Relaxed structures: F-43m GaP(110) on P-3m1 BaMg2P2(0001)

4 cells of GaP(110) on 5 of BaMg2P2(0001), with [1-10] along [1-100]; the film is strained by +0.1% and −2.0% in the plane and +0.4% along its normal. The learned potential PET-MAD placed the film on the substrate, for up to three pairs of terminations. DFT then relaxed up to 6 Å on each side of the interface, with the rest of the substrate held and the rest of the film rigid, and the same atoms of each slab alone.

The interface (15 Ba, 40 Ga, 30 Mg and 70 P atoms), relaxed in r2SCAN+rVV10:
155
Lattice="0 7.5345 0 -10.8751 -3.7672 0 0 0 53.76" pbc="T T F"
Mg -8.706 -2.51 6.646
Mg -6.531 1.257 6.646
Mg -2.181 1.257 6.646
Mg -4.356 5.025 6.646
Mg -0.006 5.025 6.646
P -6.529 -1.256 7.198
P -8.704 2.511 7.198
P -4.354 2.511 7.198
P -0.004 2.511 7.198
P -2.179 6.279 7.198
Ba -10.874 -3.764 9.379
Ba -8.699 0.003 9.379
Ba -4.349 0.003 9.379
Ba -6.524 3.77 9.379
Ba -2.174 3.77 9.379
P -8.7 -2.511 11.464
P -6.525 1.256 11.464
P -2.175 1.256 11.464
P -4.35 5.023 11.464
P 0 5.023 11.464
Mg -6.525 -1.256 12.223
Mg -8.7 2.511 12.223
Mg -4.35 2.511 12.223
Mg 0 2.511 12.223
Mg -2.175 6.279 12.223
Mg -8.7 -2.511 14.08
Mg -6.525 1.256 14.08
Mg -2.175 1.256 14.08
Mg -4.35 5.023 14.08
Mg 0 5.023 14.08
P -6.525 -1.256 14.839
P -8.7 2.511 14.839
P -4.35 2.511 14.839
P 0 2.511 14.839
P -2.175 6.279 14.839
Ba -8.7 0 16.941
Ba -4.35 0 16.941
Ba 0 0 16.941
Ba -6.525 3.767 16.941
Ba -2.175 3.767 16.941
P -8.7 -2.511 19.043
P -6.525 1.256 19.043
P -2.175 1.256 19.043
P -4.35 5.023 19.043
P 0 5.023 19.043
Mg -6.525 -1.256 19.801
Mg -8.7 2.511 19.801
Mg -4.35 2.511 19.801
Mg 0 2.511 19.801
Mg -2.175 6.279 19.801
Mg -8.7 -2.511 21.659
Mg -6.525 1.256 21.659
Mg -2.175 1.256 21.659
Mg -4.35 5.023 21.659
Mg 0 5.023 21.659
P -6.525 -1.256 22.418
P -8.7 2.511 22.418
P -4.35 2.511 22.418
P 0 2.511 22.418
P -2.175 6.279 22.418
Ba -10.87 -3.744 24.489
Ba -8.685 -0.08 24.484
Ba -6.535 3.814 24.518
Ba -2.208 3.764 24.51
Ba -4.31 -0.003 24.585
P -10.841 1.234 26.194
P -6.621 1.258 26.323
P -4.088 5.068 26.775
P -8.613 -2.497 26.996
P -2.36 1.239 27.153
Mg -8.761 2.419 27.216
Mg -4.663 2.585 27.232
Mg -0.17 2.698 27.355
Mg -6.37 -1.087 27.455
Mg -1.72 6.274 27.523
Ga -9.071 -2.666 29.437
P -10.515 2.971 29.425
Ga -3.949 4.902 29.428
Ga -3.478 1.126 29.466
P -5.073 -0.635 29.569
P -5.033 2.9 29.631
P -10.428 -0.794 29.695
Ga -9.316 1.126 30.074
P -2.304 4.888 31.327
P -2.211 1.062 31.449
P -7.669 4.86 31.39
Ga -6.286 -0.781 31.522
Ga -0.945 3.003 31.547
Ga -0.848 6.708 31.5
P -7.647 1.118 31.612
Ga -6.282 2.998 31.562
Ga -9.003 -2.659 33.367
P -10.42 -0.789 33.433
P -4.959 -0.795 33.442
Ga -3.576 1.082 33.395
P -10.399 2.993 33.428
Ga -3.553 4.879 33.364
Ga -9.064 1.097 33.486
P -4.926 2.99 33.451
Ga -6.305 -0.785 35.351
P -7.681 1.099 35.351
P -2.244 1.099 35.351
Ga -6.305 2.982 35.351
Ga -0.867 2.982 35.351
P -7.681 4.866 35.351
P -2.244 4.866 35.351
Ga -0.867 6.75 35.351
Ga -9.024 -2.668 37.281
P -10.4 -0.784 37.281
P -4.962 -0.784 37.281
Ga -9.024 1.099 37.281
Ga -3.586 1.099 37.281
P -10.4 2.983 37.281
P -4.962 2.983 37.281
Ga -3.586 4.866 37.281
Ga -6.305 -0.785 39.21
P -7.681 1.099 39.211
P -2.244 1.099 39.211
Ga -6.305 2.982 39.21
Ga -0.867 2.982 39.21
P -7.681 4.866 39.211
P -2.244 4.866 39.211
Ga -0.867 6.75 39.21
Ga -9.024 -2.668 41.14
P -10.4 -0.784 41.14
P -4.962 -0.784 41.14
Ga -9.024 1.099 41.14
Ga -3.586 1.099 41.14
P -10.4 2.983 41.14
P -4.962 2.983 41.14
Ga -3.586 4.866 41.14
Ga -6.32 -0.785 43.042
Ga -6.32 2.982 43.042
Ga -0.882 2.982 43.042
Ga -0.882 6.749 43.042
P -7.704 -2.669 43.083
P -7.704 1.099 43.083
P -2.267 1.099 43.083
P -2.267 4.866 43.083
P -10.401 -0.788 44.974
P -4.963 -0.788 44.974
P -10.401 2.98 44.974
P -4.963 2.98 44.974
Ga -9.021 -2.671 45.07
Ga -9.021 1.096 45.07
Ga -3.583 1.096 45.07
Ga -3.583 4.863 45.07
Ga -6.688 -0.79 46.52
Ga -6.688 2.977 46.52
Ga -1.25 2.977 46.52
Ga -1.25 6.744 46.52
P -7.844 -2.674 47.136
P -7.844 1.093 47.136
P -2.407 1.093 47.136
P -2.407 4.86 47.136

The strained slab of F-43m GaP(110) alone (40 Ga and 40 P atoms), relaxed in r2SCAN+rVV10:
80
Lattice="0 7.5345 0 -10.8751 -3.7672 0 0 0 32" pbc="T T F"
P -10.562 -0.789 7.111
P -5.128 -0.788 7.112
P -10.561 2.979 7.112
P -5.126 2.979 7.111
Ga -9.406 -2.671 7.725
Ga -9.406 1.095 7.725
Ga -3.97 1.096 7.724
Ga -3.97 4.863 7.724
Ga -6.299 -0.785 9.175
Ga -6.302 2.982 9.175
Ga -0.865 2.982 9.174
Ga -0.864 6.749 9.174
P -7.681 1.098 9.268
P -2.244 1.098 9.267
P -7.68 4.867 9.268
P -2.244 4.865 9.267
Ga -9.036 -2.666 11.202
P -10.421 -0.783 11.16
P -4.983 -0.783 11.161
Ga -9.036 1.1 11.202
Ga -3.598 1.101 11.202
P -10.421 2.984 11.16
P -4.983 2.984 11.16
Ga -3.598 4.868 11.202
Ga -6.301 -0.783 13.105
P -7.678 1.101 13.105
P -2.24 1.101 13.105
Ga -6.301 2.984 13.105
Ga -0.864 2.984 13.105
P -7.678 4.868 13.105
P -2.24 4.868 13.105
Ga -0.864 6.752 13.105
Ga -9.02 -2.667 15.034
P -10.396 -0.782 15.034
P -4.959 -0.782 15.034
Ga -9.02 1.101 15.034
Ga -3.583 1.101 15.034
P -10.396 2.985 15.034
P -4.959 2.985 15.034
Ga -3.583 4.868 15.034
Ga -6.301 -0.783 16.964
P -7.678 1.101 16.964
P -2.24 1.101 16.964
Ga -6.301 2.984 16.964
Ga -0.864 2.984 16.964
P -7.678 4.868 16.964
P -2.24 4.868 16.964
Ga -0.864 6.752 16.964
Ga -9.02 -2.667 18.893
P -10.396 -0.782 18.893
P -4.959 -0.782 18.893
Ga -9.02 1.101 18.893
Ga -3.583 1.101 18.893
P -10.396 2.985 18.893
P -4.959 2.985 18.893
Ga -3.583 4.868 18.893
P -7.701 -2.667 20.837
Ga -6.317 -0.783 20.795
P -7.701 1.101 20.837
P -2.263 1.101 20.837
Ga -6.317 2.984 20.795
Ga -0.879 2.984 20.795
P -2.263 4.868 20.837
Ga -0.879 6.751 20.795
P -10.398 -0.786 22.728
P -4.96 -0.786 22.728
P -10.398 2.982 22.728
P -4.96 2.982 22.728
Ga -9.018 -2.669 22.824
Ga -9.018 1.098 22.824
Ga -3.58 1.098 22.824
Ga -3.58 4.865 22.824
Ga -6.684 -0.788 24.273
Ga -6.684 2.979 24.273
Ga -1.247 2.979 24.273
Ga -1.247 6.746 24.273
P -7.841 -2.672 24.889
P -7.841 1.095 24.889
P -2.404 1.095 24.889
P -2.404 4.862 24.889
